Relaxed structures from a DFT study of Cl on P's site in GaP (F-43m)

They can include metastable forms and reference structures, such as a clean host or a free molecule. Learned potentials proposed many of the starting structures, and made any amorphous part.

A periodic cell (ClGa256P255, charge +2), relaxed in r2SCAN:
512
Lattice="0 0 -21.8077 0 -21.8077 0 -21.8077 0 0" pbc="T T T"
Ga -13.635 -19.084 -21.804
Ga -8.177 -19.083 -21.803
Ga -10.905 -16.355 -21.803
Ga -5.448 -16.353 -21.804
Ga -8.176 -13.625 -21.804
Ga -2.723 -13.627 -21.805
Ga -5.449 -10.9 -21.805
Ga -13.633 -2.729 -21.805
Ga -16.359 -0.003 -21.805
Ga -10.906 -0.004 -21.804
P -17.72 -20.445 -20.444
P -12.268 -20.446 -20.445
P -6.814 -20.446 -20.445
P -1.362 -20.445 -20.445
P -20.445 -17.719 -20.445
P -14.996 -17.719 -20.445
P -9.541 -17.719 -20.445
P -4.087 -17.718 -20.445
P -17.72 -14.992 -20.445
P -12.268 -14.991 -20.445
P -6.814 -14.991 -20.445
P -1.362 -14.992 -20.445
P -20.445 -12.266 -20.445
P -14.994 -12.265 -20.445
P -9.541 -12.264 -20.445
P -4.088 -12.265 -20.445
P -17.72 -9.54 -20.445
P -12.268 -9.54 -20.445
P -6.815 -9.54 -20.445
P -1.363 -9.54 -20.445
P -20.445 -6.815 -20.445
P -14.994 -6.815 -20.445
P -9.541 -6.815 -20.445
P -4.089 -6.815 -20.445
P -17.72 -4.089 -20.444
P -12.268 -4.09 -20.444
P -6.815 -4.09 -20.445
P -1.363 -4.089 -20.445
P -20.445 -1.363 -20.445
P -14.994 -1.364 -20.444
P -9.541 -1.365 -20.445
P -4.088 -1.364 -20.445
Ga -16.359 -19.082 -19.083
Ga -10.905 -19.083 -19.086
Ga -5.448 -19.084 -19.086
Ga 0.001 -19.083 -19.083
Ga -19.084 -16.354 -19.083
Ga -13.634 -16.353 -19.086
Ga -8.177 -16.355 -19.086
Ga -2.724 -16.355 -19.083
Ga -16.359 -13.627 -19.084
Ga -10.906 -13.625 -19.086
Ga -5.45 -13.627 -19.083
Ga 0 -13.628 -19.082
Ga -19.083 -10.902 -19.083
Ga -13.633 -10.901 -19.084
Ga -8.178 -10.901 -19.083
Ga -2.725 -10.902 -19.082
Ga -16.358 -8.177 -19.083
Ga -10.905 -8.176 -19.083
Ga -5.451 -8.177 -19.082
Ga 0 -8.177 -19.082
Ga -19.083 -5.452 -19.082
Ga -13.632 -5.452 -19.082
Ga -8.177 -5.453 -19.083
Ga -2.724 -5.453 -19.083
Ga -16.358 -2.727 -19.082
Ga -10.905 -2.728 -19.083
Ga -5.449 -2.729 -19.084
Ga 0.001 -2.728 -19.083
Ga -19.083 -0.002 -19.082
Ga -13.632 -0.002 -19.083
Ga -8.176 -0.004 -19.086
Ga -2.723 -0.003 -19.084
P -20.445 -20.445 -17.72
P -14.995 -20.446 -17.72
P -9.542 -20.447 -17.724
P -4.087 -20.445 -17.721
P -17.721 -17.719 -17.721
P -12.27 -17.719 -17.724
P -6.812 -17.718 -17.724
P -1.361 -17.718 -17.721
P -20.445 -14.992 -17.72
P -14.995 -14.992 -17.721
P -9.541 -14.99 -17.724
P -4.087 -14.991 -17.721
P -17.72 -12.265 -17.72
P -12.268 -12.265 -17.721
P -6.814 -12.265 -17.721
P -1.363 -12.266 -17.719
P -20.445 -9.54 -17.719
P -14.994 -9.539 -17.72
P -9.541 -9.539 -17.721
P -4.088 -9.54 -17.719
P -17.72 -6.814 -17.719
P -12.268 -6.814 -17.72
P -6.815 -6.815 -17.72
P -1.363 -6.815 -17.719
P -20.445 -4.089 -17.719
P -14.994 -4.089 -17.719
P -9.542 -4.09 -17.721
P -4.088 -4.09 -17.72
P -17.719 -1.363 -17.719
P -12.269 -1.364 -17.72
P -6.814 -1.365 -17.721
P -1.362 -1.364 -17.72
Ga -19.083 -19.082 -16.358
Ga -13.634 -19.081 -16.365
Ga -8.171 -19.089 -16.374
Ga -2.719 -19.086 -16.363
Ga -16.363 -16.351 -16.363
Ga -5.449 -16.356 -16.365
Ga 0.001 -16.355 -16.359
Ga -10.911 -16.348 -16.374
Ga -19.084 -13.627 -16.359
Ga -13.638 -13.622 -16.365
Ga -8.178 -13.626 -16.365
Ga -2.724 -13.628 -16.358
Ga -16.36 -10.9 -16.36
Ga -10.909 -10.896 -16.363
Ga -5.451 -10.902 -16.358
Ga 0 -10.902 -16.357
Ga -19.083 -8.176 -16.358
Ga -13.633 -8.175 -16.359
Ga -8.178 -8.176 -16.359
Ga -2.725 -8.177 -16.357
Ga -16.358 -5.452 -16.357
Ga -10.905 -5.453 -16.358
Ga -5.449 -5.454 -16.359
Ga 0.001 -5.453 -16.358
Ga -19.082 -2.727 -16.357
Ga -13.632 -2.728 -16.358
Ga -8.174 -2.733 -16.363
Ga -2.722 -2.73 -16.36
Ga -16.358 -0.001 -16.358
Ga -10.904 -0.003 -16.365
Ga -5.445 -0.007 -16.365
Ga 0.002 -0.003 -16.359
P -17.721 -20.446 -14.994
P -12.271 -20.448 -14.998
P -6.813 -20.446 -15
P -1.361 -20.445 -14.995
P -20.445 -17.718 -14.995
P -15.001 -17.723 -15
P -9.541 -17.718 -15.015
P -4.082 -17.714 -15.001
P -17.722 -14.992 -14.995
P -12.269 -14.99 -15
P -6.812 -14.989 -14.998
P -1.362 -14.991 -14.995
P -20.445 -12.265 -14.994
P -14.996 -12.264 -14.995
P -9.537 -12.259 -15.001
P -4.088 -12.266 -14.994
P -17.72 -9.539 -14.994
P -12.268 -9.538 -14.995
P -6.814 -9.539 -14.995
P -1.363 -9.54 -14.994
P -20.445 -6.815 -14.994
P -14.994 -6.814 -14.994
P -9.541 -6.815 -14.995
P -4.088 -6.815 -14.994
P -17.719 -4.089 -14.994
P -12.269 -4.09 -14.994
P -6.814 -4.091 -14.995
P -1.362 -4.09 -14.994
P -20.445 -1.364 -14.994
P -14.994 -1.363 -14.993
P -9.546 -1.37 -15
P -4.087 -1.365 -14.995
Ga -10.9 -19.077 -13.669
Ga -5.426 -19.096 -13.656
Ga -8.182 -16.36 -13.669
Ga -13.656 -16.341 -13.656
Ga -10.918 -13.603 -13.656
Ga -8.164 -0.026 -13.656
Ga -21.804 -19.084 -13.634
Ga -16.365 -19.081 -13.633
Ga -19.086 -16.353 -13.634
Ga -2.717 -16.356 -13.633
Ga -16.365 -13.622 -13.637
Ga -5.449 -13.626 -13.633
Ga 0.001 -13.627 -13.632
Ga -19.084 -10.9 -13.633
Ga -13.638 -10.895 -13.638
Ga -8.178 -10.894 -13.633
Ga -2.724 -10.902 -13.631
Ga -16.359 -8.175 -13.633
Ga -10.906 -8.173 -13.634
Ga -5.45 -8.176 -13.632
Ga 0 -8.177 -13.632
Ga -19.083 -5.452 -13.632
Ga -13.632 -5.453 -13.632
Ga -8.176 -5.456 -13.634
Ga -2.723 -5.454 -13.633
Ga -16.358 -2.728 -13.631
Ga -10.904 -2.735 -13.633
Ga -5.445 -2.734 -13.637
Ga 0.002 -2.729 -13.633
Ga -19.084 -0.002 -13.632
Ga -13.633 -0.003 -13.633
Ga -2.718 -0.007 -13.638
P -9.567 -20.465 -12.287
P -20.445 -20.446 -12.268
P -14.998 -20.448 -12.27
P -4.082 -20.446 -12.269
P -17.725 -17.719 -12.27
P -12.288 -17.744 -12.287
P -6.795 -17.693 -12.287
P -1.358 -17.718 -12.27
P -20.445 -14.991 -12.268
P -15 -14.991 -12.269
P -9.515 -14.972 -12.288
P -4.084 -14.989 -12.271
P -17.722 -12.265 -12.268
P -12.269 -12.26 -12.269
P -6.812 -12.261 -12.271
P -1.362 -12.265 -12.269
P -20.445 -9.54 -12.268
P -14.995 -9.538 -12.268
P -9.541 -9.535 -12.27
P -4.088 -9.539 -12.269
P -17.72 -6.814 -12.268
P -12.268 -6.814 -12.268
P -6.814 -6.815 -12.268
P -1.362 -6.815 -12.268
P -20.445 -4.09 -12.268
P -14.995 -4.09 -12.268
P -9.542 -4.094 -12.27
P -4.087 -4.091 -12.268
P -17.721 -1.364 -12.268
P -12.271 -1.368 -12.27
P -6.813 -1.37 -12.269
P -1.361 -1.365 -12.268
Ga -7.993 -19.266 -11.089
Ga -11.089 -16.17 -11.089
Ga -19.086 -19.083 -10.905
Ga -13.669 -19.077 -10.899
Ga -2.708 -19.088 -10.911
Ga -21.804 -16.355 -10.905
Ga -5.413 -16.36 -10.9
Ga -16.375 -16.349 -10.911
Ga -19.086 -13.625 -10.906
Ga -13.656 -13.603 -10.918
Ga -8.182 -13.591 -10.9
Ga -2.717 -13.626 -10.904
Ga -16.363 -10.897 -10.909
Ga -10.911 -10.885 -10.911
Ga -5.449 -10.894 -10.904
Ga 0.001 -10.901 -10.904
Ga -19.084 -8.176 -10.905
Ga -13.634 -8.174 -10.906
Ga -8.177 -8.173 -10.905
Ga -2.724 -8.176 -10.904
Ga -16.359 -5.453 -10.904
Ga -10.905 -5.456 -10.905
Ga -5.448 -5.456 -10.906
Ga 0.001 -5.453 -10.905
Ga -19.083 -2.728 -10.904
Ga -13.634 -2.735 -10.903
Ga -8.171 -2.744 -10.911
Ga -2.719 -2.733 -10.909
Ga -21.804 -0.004 -10.906
Ga -16.365 -0.003 -10.903
Ga -10.9 -0.039 -10.899
Ga -5.426 -0.026 -10.918
P -12.288 -20.465 -9.566
P -6.795 -14.972 -9.567
P -6.795 -20.465 -9.515
P -17.725 -20.447 -9.541
P -1.358 -20.447 -9.54
P -20.445 -17.719 -9.541
P -15.015 -17.719 -9.541
Cl -9.542 -17.72 -9.54
P -4.067 -17.718 -9.541
P -17.725 -14.99 -9.54
P -12.288 -14.972 -9.515
P -1.358 -14.99 -9.542
P -20.445 -12.264 -9.541
P -15.001 -12.259 -9.536
P -4.082 -12.259 -9.546
P -9.541 -12.245 -9.541
P -17.721 -9.539 -9.541
P -12.27 -9.535 -9.54
P -6.812 -9.535 -9.542
P -1.361 -9.539 -9.541
P -20.445 -6.815 -9.541
P -14.996 -6.815 -9.541
P -9.541 -6.815 -9.541
P -4.087 -6.815 -9.541
P -17.721 -4.091 -9.541
P -12.27 -4.094 -9.541
P -6.813 -4.094 -9.54
P -1.362 -4.09 -9.541
P -20.445 -1.365 -9.541
P -15.001 -1.37 -9.545
P -9.541 -1.385 -9.541
P -4.082 -1.37 -9.536
Ga -21.804 -19.083 -8.177
Ga -16.375 -19.089 -8.171
Ga -5.414 -19.077 -8.182
Ga -19.086 -16.355 -8.177
Ga -13.669 -16.36 -8.182
Ga -2.708 -16.348 -8.171
Ga -21.804 -13.625 -8.176
Ga -16.365 -13.626 -8.178
Ga -10.9 -13.591 -8.182
Ga -5.426 -13.603 -8.164
Ga -19.083 -10.901 -8.178
Ga -13.633 -10.894 -8.178
Ga -8.171 -10.885 -8.171
Ga -2.719 -10.896 -8.173
Ga -16.359 -8.177 -8.178
Ga -10.905 -8.173 -8.177
Ga -5.448 -8.173 -8.176
Ga 0.001 -8.176 -8.177
Ga -19.084 -5.453 -8.177
Ga -13.635 -5.456 -8.176
Ga -8.177 -5.456 -8.177
Ga -2.724 -5.453 -8.178
Ga -16.363 -2.733 -8.173
Ga -10.911 -2.744 -8.171
Ga -5.449 -2.735 -8.178
Ga 0.001 -2.728 -8.178
Ga -19.086 -0.004 -8.176
Ga -13.656 -0.026 -8.164
Ga -8.183 -0.038 -8.182
Ga -2.717 -0.003 -8.178
Ga -11.089 -19.266 -7.993
Ga -7.993 -16.171 -7.993
P -9.516 -20.465 -6.794
P -20.445 -20.446 -6.814
P -15 -20.447 -6.813
P -4.084 -20.448 -6.812
P -17.725 -17.718 -6.812
P -12.288 -17.693 -6.794
P -6.795 -17.744 -6.794
P -1.358 -17.719 -6.812
P -20.445 -14.991 -6.814
P -14.998 -14.989 -6.812
P -9.567 -14.972 -6.794
P -4.082 -14.99 -6.813
P -17.721 -12.265 -6.813
P -12.271 -12.261 -6.812
P -6.813 -12.26 -6.813
P -1.361 -12.265 -6.814
P -20.445 -9.54 -6.814
P -14.995 -9.539 -6.813
P -9.542 -9.535 -6.812
P -4.087 -9.538 -6.814
P -17.72 -6.815 -6.814
P -12.268 -6.815 -6.814
P -6.814 -6.814 -6.814
P -1.362 -6.814 -6.814
P -20.445 -4.09 -6.814
P -14.995 -4.091 -6.814
P -9.541 -4.094 -6.812
P -4.088 -4.09 -6.813
P -17.722 -1.365 -6.814
P -12.269 -1.37 -6.813
P -6.812 -1.368 -6.812
P -1.362 -1.364 -6.813
Ga -16.358 -10.902 -5.451
Ga -19.083 -8.177 -5.45
Ga 0 -5.452 -5.45
Ga -2.724 -2.728 -5.451
Ga -19.086 -19.084 -5.448
Ga -13.656 -19.096 -5.426
Ga -8.183 -19.077 -5.413
Ga -2.717 -19.081 -5.449
Ga -21.804 -16.353 -5.448
Ga -16.365 -16.356 -5.449
Ga -10.9 -16.36 -5.413
Ga -5.426 -16.341 -5.426
Ga -19.084 -13.628 -5.45
Ga -13.633 -13.626 -5.449
Ga -8.164 -13.603 -5.426
Ga -2.718 -13.622 -5.444
Ga -10.904 -10.894 -5.449
Ga -5.445 -10.895 -5.444
Ga 0.002 -10.901 -5.449
Ga -13.632 -8.176 -5.45
Ga -8.176 -8.174 -5.448
Ga -2.723 -8.175 -5.449
Ga -16.359 -5.454 -5.449
Ga -10.906 -5.456 -5.448
Ga -5.45 -5.453 -5.45
Ga -19.085 -2.729 -5.449
Ga -13.638 -2.735 -5.444
Ga -8.179 -2.735 -5.449
Ga -16.365 -0.008 -5.444
Ga -10.919 -0.026 -5.426
Ga -5.449 -0.003 -5.449
Ga 0.001 -0.002 -5.45
P -17.722 -20.446 -4.087
P -12.269 -20.447 -4.082
P -6.812 -20.448 -4.084
P -1.362 -20.446 -4.087
P -20.445 -17.719 -4.087
P -15.001 -17.714 -4.081
P -9.541 -17.719 -4.067
P -4.082 -17.723 -4.081
P -17.721 -14.991 -4.087
P -12.271 -14.989 -4.084
P -6.813 -14.99 -4.082
P -1.361 -14.992 -4.087
P -20.445 -12.265 -4.088
P -14.994 -12.266 -4.088
P -9.546 -12.259 -4.081
P -4.087 -12.264 -4.087
P -17.719 -9.54 -4.088
P -12.269 -9.539 -4.087
P -6.814 -9.538 -4.087
P -1.362 -9.539 -4.088
P -20.445 -6.815 -4.088
P -14.994 -6.815 -4.088
P -9.541 -6.815 -4.087
P -4.088 -6.814 -4.088
P -17.72 -4.09 -4.088
P -12.268 -4.091 -4.087
P -6.814 -4.09 -4.087
P -1.363 -4.089 -4.088
P -20.446 -1.364 -4.088
P -14.996 -1.365 -4.086
P -9.537 -1.37 -4.081
P -4.089 -1.363 -4.088
Ga -16.363 -19.086 -2.719
Ga -10.911 -19.089 -2.708
Ga -5.449 -19.081 -2.717
Ga 0.001 -19.082 -2.723
Ga -19.083 -16.355 -2.723
Ga -13.634 -16.356 -2.717
Ga -2.719 -16.351 -2.719
Ga -8.171 -16.349 -2.708
Ga -16.358 -13.628 -2.724
Ga -10.904 -13.626 -2.717
Ga -5.445 -13.622 -2.717
Ga 0.002 -13.627 -2.723
Ga -19.082 -10.902 -2.724
Ga -13.632 -10.902 -2.724
Ga -8.174 -10.897 -2.719
Ga -2.722 -10.9 -2.722
Ga -16.358 -8.178 -2.724
Ga -10.905 -8.177 -2.723
Ga -5.449 -8.175 -2.723
Ga 0.001 -8.177 -2.724
Ga -19.083 -5.453 -2.724
Ga -13.633 -5.454 -2.723
Ga -8.178 -5.453 -2.723
Ga -2.725 -5.452 -2.724
Ga -16.36 -2.73 -2.722
Ga -10.909 -2.733 -2.719
Ga -5.451 -2.728 -2.724
Ga 0 -2.727 -2.724
Ga -19.085 -0.003 -2.723
Ga -13.638 -0.008 -2.717
Ga -8.179 -0.003 -2.717
Ga -2.724 -0.001 -2.724
P -20.445 -20.445 -1.362
P -14.995 -20.446 -1.36
P -9.541 -20.447 -1.358
P -4.088 -20.446 -1.361
P -17.721 -17.718 -1.361
P -12.27 -17.718 -1.358
P -6.813 -17.719 -1.358
P -1.362 -17.719 -1.361
P -20.445 -14.992 -1.362
P -14.995 -14.991 -1.361
P -9.542 -14.99 -1.358
P -4.087 -14.992 -1.361
P -17.719 -12.266 -1.363
P -12.269 -12.265 -1.361
P -6.814 -12.265 -1.361
P -1.362 -12.265 -1.362
P -20.445 -9.54 -1.363
P -14.994 -9.54 -1.363
P -9.542 -9.539 -1.361
P -4.088 -9.539 -1.362
P -17.72 -6.815 -1.363
P -12.268 -6.815 -1.362
P -6.815 -6.814 -1.362
P -1.363 -6.814 -1.363
P -20.445 -4.089 -1.363
P -14.994 -4.09 -1.362
P -9.541 -4.091 -1.361
P -4.089 -4.089 -1.363
P -17.72 -1.364 -1.362
P -12.268 -1.365 -1.36
P -6.814 -1.364 -1.361
P -1.363 -1.363 -1.363
Ga -19.084 -19.083 0.002
Ga -2.724 -19.082 0.001
Ga -16.359 -16.355 0.001
Ga 0.001 -16.354 0.001
Ga -19.083 -13.628 0
Ga -13.632 -13.628 0.001
Ga -16.358 -10.902 0
Ga -10.905 -10.901 0.001
Ga 0.001 -10.902 0.001
Ga -19.083 -8.177 0.001
Ga -13.632 -8.177 0.001
Ga -8.177 -8.176 0.001
Ga -2.724 -8.176 0.001
Ga -16.358 -5.453 0.001
Ga -10.906 -5.453 0.001
Ga -5.451 -5.452 0
Ga 0 -5.452 0
Ga -19.083 -2.728 0.001
Ga -8.178 -2.728 0.001
Ga -2.725 -2.727 0
Ga -5.45 -0.002 0.001
Ga 0 -0.002 0.001
